Relaxed structures: Cmcm TaB(111) on C2/c Y2MoO6(100)

6 cells of TaB(111) on 2 of Y2MoO6(100), with [11-2] along [001]; the film is strained by +0.9% and −4.9% in the plane and +1.1% along its normal. The learned potential PET-MAD placed the film on the substrate, for up to three pairs of terminations. DFT then relaxed up to 6 Å on each side of the interface, with the rest of the substrate held and the rest of the film rigid, and the same atoms of each slab alone.

The interface (72 B, 24 Mo, 144 O, 72 Ta and 48 Y atoms), relaxed in r2SCAN+rVV10:
360
Lattice="5.3349 0 0 0 21.9609 0 0 0 50.4" pbc="T T F"
O 3.603 5.005 7.096
O 0.936 5.978 7.099
O 3.603 15.986 7.096
O 0.936 16.959 7.099
O 0.017 2.882 7.195
O 2.686 8.1 7.195
O 0.017 13.863 7.195
O 2.686 19.081 7.195
Mo 4.388 4.005 8.21
Mo 1.724 6.979 8.209
Mo 4.388 14.985 8.21
Mo 1.724 17.959 8.209
Y 1.41 1.5 8.387
Y 4.078 9.481 8.387
Y 1.41 12.481 8.387
Y 4.078 20.462 8.387
O 3.019 3.053 9.004
O 0.352 7.928 9.005
O 3.019 14.034 9.004
O 0.352 18.909 9.005
O 2.925 0.168 9.214
O 0.258 10.813 9.208
O 2.925 11.148 9.214
O 0.258 21.794 9.208
O 5.158 5.09 9.476
O 2.49 5.893 9.477
O 5.158 16.071 9.476
O 2.49 16.873 9.477
O 0.397 2.539 9.834
O 3.063 8.442 9.833
O 0.397 13.52 9.834
O 3.063 19.422 9.833
Y 1.598 4.097 10.742
Y 4.266 6.885 10.74
Y 1.598 15.078 10.742
Y 4.266 17.865 10.74
Y 4.227 1.208 10.785
Y 1.561 9.774 10.783
Y 4.227 12.188 10.785
Y 1.561 20.754 10.783
O 2.837 2.594 11.887
O 0.168 8.388 11.886
O 2.837 13.574 11.887
O 0.168 19.368 11.886
O 3.375 5.149 12.013
O 0.707 5.832 12.013
O 3.375 16.129 12.013
O 0.707 16.813 12.013
O 0.273 0.193 12.167
O 2.94 10.788 12.167
O 0.273 11.173 12.167
O 2.94 21.768 12.167
O 0.076 3.07 12.411
O 2.744 7.911 12.411
O 0.076 14.05 12.411
O 2.744 18.891 12.411
Mo 4.012 3.936 13.164
Mo 1.344 7.044 13.164
Mo 4.012 14.917 13.164
Mo 1.344 18.024 13.164
Y 1.73 1.275 13.388
Y 4.397 9.706 13.388
Y 1.73 12.255 13.388
Y 4.397 20.686 13.388
O 2.785 3.242 14.324
O 0.117 7.738 14.324
O 2.785 14.223 14.324
O 0.117 18.719 14.324
O 4.827 4.932 14.423
O 2.159 6.049 14.423
O 4.827 15.912 14.423
O 2.159 17.029 14.423
O 3.52 0.559 14.872
O 0.852 10.422 14.872
O 3.52 11.539 14.872
O 0.852 21.402 14.872
O 0.227 2.248 14.97
O 2.895 8.732 14.97
O 0.227 13.228 14.97
O 2.895 19.713 14.97
Y 1.282 4.216 15.907
Y 3.95 6.765 15.907
Y 1.282 15.196 15.907
Y 3.95 17.745 15.907
Mo 4.335 1.554 16.131
Mo 1.667 9.427 16.131
Mo 4.335 12.534 16.131
Mo 1.667 20.407 16.131
O 2.936 2.421 16.884
O 0.268 8.56 16.884
O 2.936 13.401 16.884
O 0.268 19.54 16.884
O 2.734 5.289 17.1
O 0.066 5.691 17.1
O 2.734 16.27 17.1
O 0.066 16.672 17.1
O 4.976 0.342 17.281
O 2.309 10.639 17.281
O 4.976 11.322 17.281
O 2.309 21.619 17.281
O 0.18 2.897 17.389
O 2.848 8.083 17.389
O 0.18 13.878 17.389
O 2.848 19.063 17.389
Y 1.448 1.484 18.519
Y 4.116 4.308 18.519
Y 1.448 6.672 18.519
Y 4.116 9.496 18.519
Y 1.448 12.464 18.519
Y 4.116 15.289 18.519
Y 1.448 17.653 18.519
Y 4.116 20.477 18.519
O 2.717 2.897 19.649
O 0.049 8.083 19.649
O 2.717 13.878 19.649
O 0.049 19.063 19.649
O 3.255 0.342 19.757
O 0.588 10.639 19.757
O 3.255 11.322 19.757
O 0.588 21.619 19.757
O 0.163 5.289 19.938
O 2.831 5.691 19.938
O 0.163 16.27 19.938
O 2.831 16.672 19.938
O 5.296 2.421 20.155
O 2.629 8.56 20.155
O 5.296 13.401 20.155
O 2.629 19.54 20.155
Mo 3.897 1.554 20.908
Mo 1.23 9.427 20.908
Mo 3.897 12.534 20.908
Mo 1.23 20.407 20.908
Y 1.615 4.216 21.131
Y 4.282 6.765 21.131
Y 1.615 15.196 21.131
Y 4.282 17.745 21.131
O 2.67 2.248 22.068
O 0.002 8.732 22.068
O 2.67 13.228 22.068
O 0.002 19.713 22.068
O 4.712 0.559 22.166
O 2.045 10.422 22.166
O 4.712 11.539 22.166
O 2.045 21.402 22.166
O 3.405 4.932 22.616
O 0.738 6.049 22.616
O 3.405 15.912 22.616
O 0.738 17.029 22.616
O 0.113 3.242 22.714
O 2.78 7.738 22.714
O 0.113 14.223 22.714
O 2.78 18.719 22.714
Y 1.167 1.275 23.651
Y 3.835 9.706 23.651
Y 1.167 12.255 23.651
Y 3.835 20.686 23.651
Mo 4.22 3.936 23.875
Mo 1.553 7.044 23.875
Mo 4.22 14.917 23.875
Mo 1.553 18.024 23.875
O 2.821 3.083 24.636
O 0.15 7.91 24.613
O 2.819 14.06 24.633
O 0.179 18.888 24.721
O 2.61 0.211 24.921
O 5.293 10.771 24.895
O 2.629 11.196 24.886
O 5.277 21.76 24.888
O 4.875 16.117 25.04
O 2.225 16.823 25.032
O 2.753 19.392 25.045
O 4.862 5.135 25.069
O 2.187 5.854 25.072
O 2.743 8.411 25.133
O 0.06 13.556 25.103
O 0.082 2.574 25.156
Y 4.007 6.986 26.221
Y 1.314 14.997 26.22
Y 3.963 17.913 26.226
Y 4.057 1.168 26.314
Y 1.284 4.036 26.258
Y 1.388 9.82 26.29
Y 4.051 12.162 26.292
Y 1.365 20.774 26.263
O 0.012 8.339 27.338
O 2.703 2.698 27.385
O 2.575 13.596 27.373
O 0.567 16.744 27.497
O 2.472 19.126 27.482
O 3.174 5.327 27.627
O 3.155 16.193 27.612
O 5.253 19.275 27.614
O 0.493 5.725 27.662
O 5.287 0.035 27.823
O 2.672 10.92 27.801
O 0.017 11.047 27.792
O 5.181 13.816 27.76
O 2.63 21.905 27.798
O 5.249 2.946 27.938
O 2.574 8.078 27.864
Mo 1.174 18.111 28.485
Mo 3.726 3.936 28.551
Mo 1.142 7.127 28.582
Mo 3.768 14.769 28.557
Y 1.353 1.429 28.805
Y 4.067 9.611 28.814
Y 1.373 12.391 28.841
Y 3.86 20.482 28.819
O 2.337 3.361 29.711
O 5.032 7.713 29.654
O 2.737 18.468 29.696
O 4.911 15.302 29.848
O 2.617 14.134 29.862
O 0.306 17.872 30.035
O 2.046 6.572 30.083
O 4.713 4.139 30.456
B 4.741 5.236 31.49
B 4.731 12.506 31.529
B 1.95 1.493 31.64
Ta 2.824 3.754 31.633
Ta 0.224 7.441 31.56
B 2.042 8.99 31.59
Ta 0.197 14.799 31.644
Ta 2.837 18.432 31.609
B 4.641 19.968 31.644
B 2.025 16.196 31.73
Ta 0.161 0.122 31.78
Ta 2.909 11.099 31.779
Ta 2.837 6.684 32.082
B 3.698 8.899 32.115
B 1.046 12.577 32.105
Ta 2.866 14.025 32.088
Ta 0.178 17.72 32.093
B 3.638 1.599 32.221
Ta 0.167 2.998 32.17
Ta 0.217 10.351 32.209
Ta 2.827 21.34 32.244
B 1.002 5.254 32.341
B 3.651 16.303 32.3
B 0.978 19.943 32.259
B 3.738 2.975 33.737
B 1.096 6.612 33.705
B 1.116 13.975 33.75
B 3.763 17.623 33.747
B 3.776 10.313 33.777
B 1.062 21.277 33.786
Ta 4.545 5.203 33.892
Ta 1.915 8.856 33.911
Ta 4.591 12.562 33.908
Ta 4.54 19.846 33.946
Ta 1.888 1.561 33.951
Ta 1.882 16.212 33.957
Ta 4.59 8.116 34.334
Ta 1.934 11.796 34.344
Ta 4.571 0.809 34.368
Ta 1.912 4.453 34.369
Ta 4.579 15.45 34.357
Ta 1.897 19.1 34.378
B 0.041 3.038 34.537
B 2.726 6.691 34.516
B 0.068 10.366 34.544
B 2.731 14.027 34.523
B 0.043 17.686 34.547
B 2.705 21.343 34.566
B 0.132 4.387 35.944
B 2.81 8.04 35.95
B 2.798 0.726 35.971
B 0.143 11.713 35.952
B 2.814 15.365 35.963
B 0.134 19.021 35.969
Ta 3.602 2.975 36.14
Ta 0.936 6.63 36.115
Ta 3.609 10.294 36.13
Ta 0.941 13.956 36.135
Ta 3.601 17.616 36.146
Ta 0.93 21.274 36.144
Ta 0.957 2.215 36.591
Ta 3.625 5.875 36.591
Ta 0.957 9.536 36.591
Ta 3.625 13.196 36.591
Ta 0.957 16.856 36.591
Ta 3.625 20.516 36.591
B 4.43 0.8 36.771
B 1.763 4.46 36.771
B 4.43 8.12 36.771
B 1.763 11.78 36.771
B 4.43 15.441 36.771
B 1.763 19.101 36.771
B 4.507 2.124 38.167
B 1.84 5.785 38.167
B 4.507 9.445 38.167
B 1.84 13.105 38.167
B 4.507 16.765 38.167
B 1.84 20.425 38.167
Ta 2.644 0.711 38.346
Ta 5.311 4.371 38.346
Ta 2.644 8.031 38.346
Ta 5.311 11.691 38.346
Ta 2.644 15.351 38.346
Ta 5.311 19.011 38.346
Ta 2.669 3.62 38.804
Ta 0.002 7.28 38.804
Ta 2.669 10.94 38.804
Ta 0.002 14.601 38.804
Ta 2.669 18.261 38.804
Ta 0.002 21.921 38.804
B 0.806 2.206 38.976
B 3.473 5.866 38.976
B 0.806 9.526 38.976
B 3.473 13.186 38.976
B 0.806 16.846 38.976
B 3.473 20.507 38.976
B 0.892 3.548 40.381
B 3.559 7.208 40.381
B 0.892 10.868 40.381
B 3.559 14.529 40.381
B 0.892 18.189 40.381
B 3.559 21.849 40.381
Ta 4.367 2.129 40.568
Ta 1.7 5.789 40.568
Ta 4.367 9.449 40.568
Ta 1.7 13.11 40.568
Ta 4.367 16.77 40.568
Ta 1.7 20.43 40.568
Ta 1.722 1.38 40.993
Ta 4.389 5.04 40.993
Ta 1.722 8.701 40.993
Ta 4.389 12.361 40.993
Ta 1.722 16.021 40.993
Ta 4.389 19.681 40.993
B 2.534 3.618 41.183
B 5.201 7.278 41.183
B 2.534 10.938 41.183
B 5.201 14.598 41.183
B 2.534 18.258 41.183
B 5.201 21.918 41.183
Ta 0.757 3.571 42.717
Ta 3.424 7.231 42.717
Ta 0.757 10.891 42.717
Ta 3.424 14.551 42.717
Ta 0.757 18.211 42.717
Ta 3.424 21.871 42.717
B 5.283 1.323 42.753
B 2.615 4.983 42.753
B 5.283 8.643 42.753
B 2.615 12.303 42.753
B 5.283 15.963 42.753
B 2.615 19.624 42.753
Ta 3.423 2.817 43.201
Ta 0.756 6.477 43.201
Ta 3.423 10.137 43.201
Ta 0.756 13.797 43.201
Ta 3.423 17.457 43.201
Ta 0.756 21.118 43.201
B 1.615 1.365 43.339
B 4.282 5.025 43.339
B 1.615 8.686 43.339
B 4.282 12.346 43.339
B 1.615 16.006 43.339
B 4.282 19.666 43.339

The strained slab of Cmcm TaB(111) alone (72 B and 72 Ta atoms), relaxed in r2SCAN+rVV10:
144
Lattice="5.3349 0 0 0 21.9609 0 0 0 25.6" pbc="T T F"
B 2.046 1.522 6.905
B 4.713 5.183 6.905
B 2.046 8.843 6.905
B 4.713 12.503 6.905
B 2.046 16.163 6.905
B 4.713 19.823 6.905
Ta 0.252 0.079 7.057
Ta 2.919 3.739 7.057
Ta 0.252 7.399 7.057
Ta 2.919 11.059 7.057
Ta 0.252 14.719 7.057
Ta 2.919 18.379 7.057
B 3.731 1.522 7.364
B 1.063 5.183 7.364
B 3.731 8.843 7.364
B 1.063 12.503 7.364
B 3.731 16.163 7.364
B 1.063 19.823 7.364
Ta 0.229 2.988 7.546
Ta 2.896 6.648 7.546
Ta 0.229 10.309 7.546
Ta 2.896 13.969 7.546
Ta 0.229 17.629 7.546
Ta 2.896 21.289 7.546
B 3.795 3.004 9.103
B 1.128 6.664 9.102
B 3.795 10.324 9.103
B 1.128 13.984 9.102
B 3.795 17.645 9.103
B 1.128 21.305 9.103
Ta 1.942 1.56 9.249
Ta 4.609 5.221 9.249
Ta 1.942 8.881 9.249
Ta 4.609 12.541 9.249
Ta 1.942 16.201 9.249
Ta 4.609 19.861 9.249
Ta 4.621 0.817 9.685
Ta 1.954 4.477 9.685
Ta 4.621 8.137 9.685
Ta 1.954 11.797 9.685
Ta 4.621 15.457 9.685
Ta 1.954 19.118 9.685
B 0.094 3.049 9.881
B 2.761 6.709 9.881
B 0.094 10.37 9.881
B 2.761 14.03 9.881
B 0.094 17.69 9.881
B 2.761 21.35 9.881
B 2.847 0.745 11.293
B 0.179 4.405 11.293
B 2.847 8.065 11.293
B 0.179 11.726 11.293
B 2.847 15.386 11.293
B 0.179 19.046 11.293
Ta 3.639 2.994 11.467
Ta 0.971 6.654 11.467
Ta 3.639 10.315 11.467
Ta 0.971 13.975 11.467
Ta 3.639 17.635 11.467
Ta 0.971 21.295 11.467
Ta 0.997 2.234 11.924
Ta 3.664 5.894 11.924
Ta 0.997 9.554 11.924
Ta 3.664 13.214 11.924
Ta 0.997 16.875 11.924
Ta 3.664 20.535 11.924
B 4.47 0.819 12.103
B 1.803 4.479 12.103
B 4.47 8.139 12.103
B 1.803 11.799 12.103
B 4.47 15.459 12.103
B 1.803 19.119 12.103
B 4.547 2.143 13.499
B 1.879 5.803 13.499
B 4.547 9.463 13.499
B 1.879 13.124 13.499
B 4.547 16.784 13.499
B 1.879 20.444 13.499
Ta 2.684 0.729 13.678
Ta 0.016 4.389 13.678
Ta 2.684 8.05 13.678
Ta 0.016 11.71 13.678
Ta 2.684 15.37 13.678
Ta 0.016 19.03 13.678
Ta 2.709 3.639 14.136
Ta 0.042 7.299 14.136
Ta 2.709 10.959 14.136
Ta 0.042 14.619 14.136
Ta 2.709 18.279 14.136
Ta 0.042 21.939 14.136
B 0.845 2.225 14.308
B 3.513 5.885 14.308
B 0.845 9.545 14.308
B 3.513 13.205 14.308
B 0.845 16.865 14.308
B 3.513 20.525 14.308
B 0.931 3.567 15.713
B 3.599 7.227 15.713
B 0.931 10.887 15.713
B 3.599 14.547 15.713
B 0.931 18.207 15.713
B 3.599 21.868 15.713
Ta 4.407 2.148 15.901
Ta 1.739 5.808 15.901
Ta 4.407 9.468 15.901
Ta 1.739 13.128 15.901
Ta 4.407 16.788 15.901
Ta 1.739 20.448 15.901
Ta 1.761 1.399 16.325
Ta 4.429 5.059 16.325
Ta 1.761 8.719 16.325
Ta 4.429 12.38 16.325
Ta 1.761 16.04 16.325
Ta 4.429 19.7 16.325
B 2.574 3.636 16.516
B 5.241 7.296 16.516
B 2.574 10.957 16.516
B 5.241 14.617 16.516
B 2.574 18.277 16.516
B 5.241 21.937 16.516
Ta 0.796 3.589 18.05
Ta 3.464 7.249 18.05
Ta 0.796 10.909 18.05
Ta 3.464 14.57 18.05
Ta 0.796 18.23 18.05
Ta 3.464 21.89 18.05
B 5.323 1.342 18.086
B 2.655 5.002 18.086
B 5.323 8.662 18.086
B 2.655 12.322 18.086
B 5.323 15.982 18.086
B 2.655 19.642 18.086
Ta 3.463 2.836 18.533
Ta 0.796 6.496 18.533
Ta 3.463 10.156 18.533
Ta 0.796 13.816 18.533
Ta 3.463 17.476 18.533
Ta 0.796 21.136 18.533
B 1.654 1.384 18.671
B 4.322 5.044 18.671
B 1.654 8.704 18.671
B 4.322 12.364 18.671
B 1.654 16.025 18.671
B 4.322 19.685 18.671
